Relaxed crystal structures

Ce3BC3 (P4/mmm), relaxed in r2SCAN:
{"group": "P4/mmm", "cell": {"a": 3.736, "c": 7.948}, "sites": [["Ce", "1a", 0, 0, 0], ["Ce", "2h", 0.5, 0.5, 0.3105], ["B", "1b", 0, 0, 0.5], ["C", "1c", 0.5, 0.5, 0], ["C", "2g", 0, 0, 0.3124]]}

Zr3B2C2 (R-3m), relaxed in r2SCAN:
{"group": "R-3m", "cell": {"a": 3.272, "c": 26.97}, "sites": [["Zr", "3a", 0, 0, 0], ["Zr", "6c", 0, 0, 0.4329], ["B", "6c", 0, 0, 0.1648], ["C", "6c", 0, 0, 0.2822]]}

HfZr2B2C2 (R-3m), relaxed in r2SCAN:
{"group": "R-3m", "cell": {"a": 3.257, "c": 26.828}, "sites": [["Hf", "3a", 0, 0, 0], ["Zr", "6c", 0, 0, 0.4325], ["B", "6c", 0, 0, 0.1649], ["C", "6c", 0, 0, 0.2834]]}
